Relaxed structures: Al0.875Ga0.125N/AlN on AlN(0001)

Each layer is strained to the substrate's lattice, and an alloy is one quasirandom cell.

A superlattice of the two layers (Al45Ga3N48), relaxed in r2SCAN:
96
Lattice="6.204 0 0 -3.102 5.3728 0 0 0 29.9364" pbc="T T T"
N 0.002 1.789 0.636
N 3.1 1.789 0.636
N -1.551 4.48 0.632
N 1.551 4.478 0.643
Al 1.551 0.894 1.233
Al 4.653 0.899 1.229
Al -0.004 3.581 1.225
Al 3.106 3.581 1.225
N 1.551 0.893 3.136
N 4.653 0.935 3.125
N -0.036 3.564 3.116
N 3.138 3.564 3.116
Al 0.004 1.792 3.73
Al 3.098 1.792 3.73
Al -1.551 4.478 3.738
Ga 1.551 4.474 3.74
N 0.034 1.812 5.627
N 3.068 1.812 5.627
N -1.551 4.477 5.648
N 1.551 4.439 5.69
Al 1.551 0.895 6.245
Ga 4.653 0.904 6.265
Al -0.008 3.579 6.26
Al 3.11 3.579 6.26
N 1.551 0.896 8.148
N 4.653 0.898 8.22
N -0.002 3.58 8.16
N 3.104 3.58 8.16
Al 0.008 1.793 8.764
Al 3.094 1.793 8.764
Al -1.551 4.48 8.753
Al 1.551 4.47 8.762
N 0.006 1.791 10.657
N 3.096 1.791 10.657
N -1.551 4.481 10.65
N 1.551 4.474 10.662
Al 4.653 0.899 11.238
Al -0.003 3.581 11.245
Al 3.105 3.581 11.245
Al 1.551 0.895 11.257
N 4.653 0.936 13.133
N -0.035 3.562 13.138
N 3.137 3.562 13.138
N 1.551 0.895 13.16
Al 0 1.79 13.75
Al 3.102 1.79 13.75
Al -1.551 4.478 13.753
Ga 1.551 4.478 13.756
N -0.001 1.791 15.652
N 3.103 1.791 15.652
N -1.551 4.476 15.653
N 1.551 4.477 15.71
Al 1.551 0.895 16.245
Al 4.653 0.902 16.257
Al -0.006 3.578 16.257
Al 3.108 3.578 16.257
N 1.551 0.895 18.145
N 4.653 0.899 18.151
N -0.003 3.58 18.151
N 3.105 3.58 18.151
Al 0.001 1.79 18.741
Al 3.101 1.79 18.741
Al -1.551 4.478 18.741
Al 1.551 4.477 18.734
N 0.001 1.79 20.636
N 3.101 1.79 20.636
N -1.551 4.478 20.635
N 1.551 4.477 20.632
Al 1.551 0.895 21.226
Al 4.653 0.895 21.223
Al 0 3.582 21.223
Al 3.102 3.582 21.223
N 1.551 0.895 23.12
N 4.653 0.895 23.118
N 0 3.582 23.118
N 3.102 3.582 23.118
Al 0 1.791 23.707
Al 3.102 1.791 23.707
Al -1.551 4.477 23.708
Al 1.551 4.477 23.708
N -0.001 1.791 25.602
N 3.103 1.791 25.602
N -1.551 4.477 25.602
N 1.551 4.477 25.602
Al 1.551 0.896 26.19
Al 4.653 0.895 26.193
Al 0 3.582 26.193
Al 3.102 3.582 26.193
N 1.551 0.896 28.084
N 4.653 0.895 28.088
N 0.001 3.582 28.088
N 3.101 3.582 28.088
Al 0.001 1.79 28.677
Al 3.101 1.79 28.677
Al -1.551 4.479 28.676
Al 1.551 4.478 28.681
